Relaxed structures: C2/m As2Te3(201) on F-43m CdSe(110)

3 cells of As2Te3(201) on 6 of CdSe(110), with [010] along [001]; the film is strained by +1.3% and +0.6% in the plane and −0.6% along its normal. The learned potential PET-MAD placed the film on the substrate, for up to three pairs of terminations. DFT then relaxed up to 6 Å on each side of the interface, with the rest of the substrate held and the rest of the film rigid, and the same atoms of each slab alone.

The interface (48 As, 66 Cd, 66 Se and 72 Te atoms), relaxed in r2SCAN+rVV10:
252
Lattice="0 12.2218 0 -12.9632 -6.1109 0 0 0 60.48" pbc="T T F"
Se -10.797 -4.418 7.556
Se -10.797 1.693 7.556
Se -6.476 1.693 7.556
Se -2.155 1.693 7.556
Se -6.476 7.804 7.556
Se -2.155 7.804 7.556
Cd -12.958 -5.632 8.288
Cd -12.958 0.479 8.288
Cd -8.637 0.479 8.288
Cd -4.316 0.479 8.288
Cd -8.637 6.59 8.288
Cd -4.316 6.59 8.288
Cd -10.798 -3.04 9.781
Cd -6.477 -3.04 9.781
Cd -10.798 3.071 9.781
Cd -6.477 3.071 9.781
Cd -2.156 3.071 9.781
Cd -2.156 9.182 9.781
Se -12.96 -1.513 9.951
Se -8.639 -1.513 9.951
Se -4.318 -1.513 9.951
Se -12.96 4.598 9.951
Se -8.639 4.598 9.951
Se -4.318 4.598 9.951
Se -10.798 -4.537 12.018
Se -10.798 1.574 12.018
Se -6.477 1.574 12.018
Se -2.156 1.574 12.018
Se -6.477 7.685 12.018
Se -2.156 7.685 12.018
Cd -12.958 -6.07 12.107
Cd -12.958 0.041 12.107
Cd -8.637 0.041 12.107
Cd -4.316 0.041 12.107
Cd -8.637 6.152 12.107
Cd -4.316 6.152 12.107
Cd -10.803 -3.055 14.213
Cd -6.482 -3.055 14.213
Se -8.642 -1.528 14.213
Se -4.321 -1.528 14.213
Cd -10.803 3.055 14.213
Cd -6.482 3.056 14.213
Cd -2.16 3.056 14.213
Se -8.642 4.583 14.213
Se -4.321 4.583 14.213
Se 0 4.583 14.213
Cd -2.16 9.166 14.213
Se 0 10.694 14.213
Se -10.803 -4.583 16.373
Cd -8.642 0 16.373
Cd -4.321 0 16.373
Cd 0 0 16.373
Se -10.803 1.528 16.373
Se -6.482 1.528 16.373
Se -2.16 1.528 16.373
Cd -8.642 6.111 16.373
Cd -4.321 6.111 16.373
Cd 0 6.111 16.373
Se -6.482 7.639 16.373
Se -2.16 7.639 16.373
Cd -10.803 -3.055 18.534
Cd -6.482 -3.055 18.534
Se -8.642 -1.528 18.534
Se -4.321 -1.528 18.534
Cd -10.803 3.055 18.534
Cd -6.482 3.056 18.534
Cd -2.16 3.056 18.534
Se -8.642 4.583 18.534
Se -4.321 4.583 18.534
Se 0 4.583 18.534
Cd -2.16 9.166 18.534
Se 0 10.694 18.534
Se -10.803 -4.583 20.694
Cd -8.642 0 20.694
Cd -4.321 0 20.694
Cd 0 0 20.694
Se -10.803 1.528 20.694
Se -6.482 1.528 20.694
Se -2.16 1.528 20.694
Cd -8.642 6.111 20.694
Cd -4.321 6.111 20.694
Cd 0 6.111 20.694
Se -6.482 7.639 20.694
Se -2.16 7.639 20.694
Cd -10.803 -3.055 22.855
Cd -6.482 -3.055 22.855
Se -8.642 -1.528 22.855
Se -4.321 -1.528 22.855
Cd -10.803 3.055 22.855
Cd -6.482 3.056 22.855
Cd -2.16 3.056 22.855
Se -8.642 4.583 22.855
Se -4.321 4.583 22.855
Se 0 4.583 22.855
Cd -2.16 9.166 22.855
Se 0 10.694 22.855
Cd -12.929 -6.058 24.972
Cd -12.92 0.012 24.991
Cd -8.647 -0.02 25.008
Cd -4.349 0.051 24.959
Se -2.159 1.539 24.995
Se -10.779 1.558 25.045
Se -6.512 1.558 25.045
Cd -8.643 6.148 24.967
Cd -4.349 6.132 24.983
Se -2.151 7.614 24.975
Se -10.784 -4.521 25.068
Se -6.489 7.682 25.054
Se -4.374 -1.536 27.084
Cd -2.111 3.094 27.149
Se -12.935 4.625 27.116
Se -8.608 4.583 27.112
Se -4.321 4.571 27.13
Cd -2.149 9.248 27.057
Se -8.67 -1.561 27.183
Se -12.908 -1.5 27.177
Cd -10.8 3.083 27.24
Cd -6.468 3.028 27.276
Cd -6.5 9.128 27.309
Cd -10.829 -3.139 27.369
Cd -8.659 0.445 28.818
Cd -4.389 0.37 28.833
Cd -12.905 0.457 28.896
Cd -8.598 6.489 28.856
Cd -4.32 6.487 28.876
Cd -12.933 -5.974 29.193
Se -2.174 1.599 29.268
Se -2.19 7.872 29.261
Se -6.501 1.673 29.532
Se -10.742 1.783 29.516
Se -10.758 -4.544 29.587
Se -6.468 7.765 29.565
Te -0.482 10.702 31.638
Te -0.444 2.671 31.814
Te -0.454 6.563 31.894
Te -3.997 0.485 32.317
Te -3.92 4.625 32.265
Te -3.991 8.697 32.346
Te -7.511 -1.498 33.015
Te -7.545 2.594 33.047
As -11.22 4.63 33.001
Te -7.533 6.608 33.052
As -11.186 -3.467 33.202
As -11.181 0.488 33.212
As -1.529 0.542 33.492
As -1.512 4.561 33.578
As -1.617 8.663 33.689
As -4.729 -1.504 34.134
As -4.729 6.643 34.115
As -4.719 2.563 34.156
As -7.98 -3.538 34.789
As -7.978 0.544 34.782
Te -11.71 2.643 34.787
As -7.967 4.599 34.842
Te -11.749 6.622 34.788
Te -11.777 -1.495 34.97
Te -2.279 2.494 35.422
Te -2.264 10.744 35.416
Te -2.302 6.696 35.457
Te -5.655 0.56 36.037
Te -5.609 4.592 36.048
Te -5.676 8.663 36.058
Te -8.848 -1.488 37.319
Te -8.848 2.586 37.319
Te -8.848 6.66 37.319
Te -12.228 -3.5 37.955
Te -12.228 0.574 37.955
Te -12.228 4.648 37.955
As -6.511 -1.477 38.532
As -6.511 2.598 38.532
As -6.511 6.671 38.532
Te -2.837 0.612 38.688
Te -2.837 4.686 38.688
Te -2.837 8.76 38.688
As -9.777 -3.493 39.221
As -9.777 0.581 39.221
As -9.777 4.655 39.221
As -12.949 -5.556 39.795
As -12.949 -1.482 39.795
As -12.949 2.592 39.795
Te -6.922 0.52 40.311
Te -6.922 4.594 40.311
Te -6.922 8.668 40.311
As -3.267 -1.458 40.459
As -3.267 2.617 40.459
As -3.267 6.69 40.459
Te -10.509 -1.479 41.058
Te -10.509 2.595 41.058
Te -10.509 6.669 41.058
Te -0.94 2.609 41.699
Te -0.94 6.683 41.699
Te -0.94 10.757 41.699
Te -4.193 0.549 42.964
Te -4.193 4.623 42.964
Te -4.193 8.697 42.964
Te -7.573 -1.463 43.601
Te -7.573 2.611 43.601
Te -7.573 6.685 43.601
As -1.855 0.561 44.178
As -1.855 4.634 44.178
As -1.855 8.708 44.178
Te -11.145 -3.461 44.334
Te -11.145 0.613 44.334
Te -11.145 4.687 44.334
As -5.121 -1.456 44.867
As -5.121 2.618 44.867
As -5.121 6.692 44.867
As -8.294 -3.519 45.441
As -8.294 0.555 45.441
As -8.294 4.629 45.441
Te -2.267 2.557 45.957
Te -2.267 6.631 45.957
Te -2.267 10.705 45.957
As -11.575 -1.457 46.105
As -11.575 2.617 46.105
As -11.575 6.69 46.105
Te -5.853 0.558 46.704
Te -5.853 4.632 46.704
Te -5.853 8.706 46.704
Te -9.248 -1.465 47.345
Te -9.248 2.609 47.345
Te -9.248 6.683 47.345
Te -12.469 -3.494 48.654
Te -12.469 0.58 48.654
Te -12.469 4.654 48.654
Te -2.884 0.565 49.218
Te -2.884 4.639 49.218
Te -2.884 8.713 49.218
As -10.169 -3.502 49.935
Te -6.502 -1.473 49.903
As -10.169 0.572 49.935
Te -6.502 2.601 49.903
As -10.169 4.646 49.935
Te -6.502 6.675 49.903
As -0.502 0.573 50.522
As -0.502 4.647 50.522
As -0.502 8.72 50.522
As -3.648 -1.471 51.094
As -3.648 2.603 51.094
As -3.648 6.677 51.094
As -6.896 0.561 51.627
As -6.896 4.635 51.627
As -6.896 8.709 51.627
Te -10.556 -1.463 51.697
Te -10.556 2.611 51.697
Te -10.556 6.685 51.697
Te -1.255 2.615 52.38
Te -1.255 6.689 52.38
Te -1.255 10.763 52.38
Te -4.633 0.56 52.925
Te -4.633 4.634 52.925
Te -4.633 8.708 52.925

The strained slab of C2/m As2Te3(201) alone (48 As and 72 Te atoms), relaxed in r2SCAN+rVV10:
120
Lattice="0 12.2218 0 -12.9632 -6.1109 0 0 0 34.56" pbc="T T F"
Te -0.52 2.599 6.637
Te -0.518 6.673 6.638
Te -0.519 10.747 6.638
Te -3.98 0.551 7.239
Te -3.98 4.625 7.239
Te -3.98 8.699 7.239
As -11.282 -3.51 8.004
Te -7.521 -1.487 8
As -11.28 0.563 8.004
Te -7.52 2.587 8.001
As -11.281 4.637 8.005
Te -7.52 6.66 8
As -1.541 0.561 8.456
As -1.541 4.634 8.455
As -1.541 8.708 8.456
As -4.682 -1.476 9.078
As -4.681 2.597 9.078
As -4.68 6.672 9.078
Te -11.775 -5.546 9.733
Te -11.775 -1.472 9.733
Te -11.774 2.601 9.733
As -7.945 -3.521 9.765
As -7.947 0.553 9.765
As -7.947 4.628 9.766
Te -2.237 2.6 10.331
Te -2.237 6.673 10.331
Te -2.238 10.747 10.33
Te -5.622 0.548 11.003
Te -5.62 4.622 11.003
Te -5.62 8.696 11.004
Te -8.88 -1.487 12.271
Te -8.88 2.587 12.271
Te -8.88 6.661 12.271
Te -12.261 -3.499 12.907
Te -12.261 0.574 12.907
Te -12.261 4.648 12.907
As -6.543 -1.476 13.484
As -6.543 2.598 13.484
As -6.543 6.672 13.484
Te -2.869 0.613 13.64
Te -2.869 4.687 13.64
Te -2.869 8.761 13.64
As -9.809 -3.492 14.173
As -9.809 0.582 14.173
As -9.809 4.656 14.173
As -0.018 0.556 14.747
As -0.018 4.63 14.747
As -0.018 8.704 14.747
Te -6.955 0.521 15.264
Te -6.955 4.595 15.264
Te -6.955 8.669 15.264
As -3.3 -1.457 15.411
As -3.3 2.617 15.411
As -3.3 6.691 15.411
Te -10.541 -1.478 16.011
Te -10.541 2.596 16.011
Te -10.541 6.67 16.011
Te -0.973 2.61 16.651
Te -0.973 6.684 16.651
Te -0.973 10.758 16.651
Te -4.225 0.55 17.917
Te -4.225 4.624 17.917
Te -4.225 8.698 17.917
Te -7.605 -1.462 18.553
Te -7.605 2.611 18.553
Te -7.605 6.685 18.553
As -1.888 0.561 19.13
As -1.888 4.635 19.13
As -1.888 8.709 19.13
Te -11.177 -3.461 19.286
Te -11.177 0.613 19.286
Te -11.177 4.687 19.286
As -5.154 -1.455 19.819
As -5.154 2.619 19.819
As -5.154 6.693 19.819
As -8.326 -3.518 20.393
As -8.326 0.556 20.393
As -8.326 4.63 20.393
Te -2.299 2.558 20.909
Te -2.299 6.632 20.909
Te -2.299 10.706 20.909
As -11.607 -1.457 21.057
As -11.607 2.617 21.057
As -11.607 6.691 21.057
Te -5.886 0.559 21.657
Te -5.886 4.633 21.657
Te -5.886 8.707 21.657
Te -9.28 -1.464 22.297
Te -9.28 2.61 22.297
Te -9.28 6.684 22.297
Te -12.501 -3.493 23.606
Te -12.501 0.581 23.606
Te -12.501 4.655 23.606
Te -2.917 0.566 24.171
Te -2.917 4.64 24.171
Te -2.917 8.714 24.171
As -10.201 -3.501 24.888
Te -6.534 -1.472 24.855
As -10.201 0.573 24.888
Te -6.534 2.602 24.855
As -10.201 4.647 24.888
Te -6.534 6.676 24.855
As -0.535 0.574 25.474
As -0.535 4.647 25.474
As -0.535 8.721 25.474
As -3.68 -1.47 26.046
As -3.68 2.604 26.046
As -3.68 6.678 26.046
Te -10.588 -1.462 26.649
As -6.928 0.562 26.579
Te -10.588 2.612 26.649
As -6.928 4.636 26.579
Te -10.588 6.686 26.649
As -6.928 8.71 26.579
Te -1.287 2.615 27.332
Te -1.287 6.69 27.332
Te -1.287 10.763 27.332
Te -4.666 0.561 27.877
Te -4.666 4.635 27.877
Te -4.666 8.709 27.877
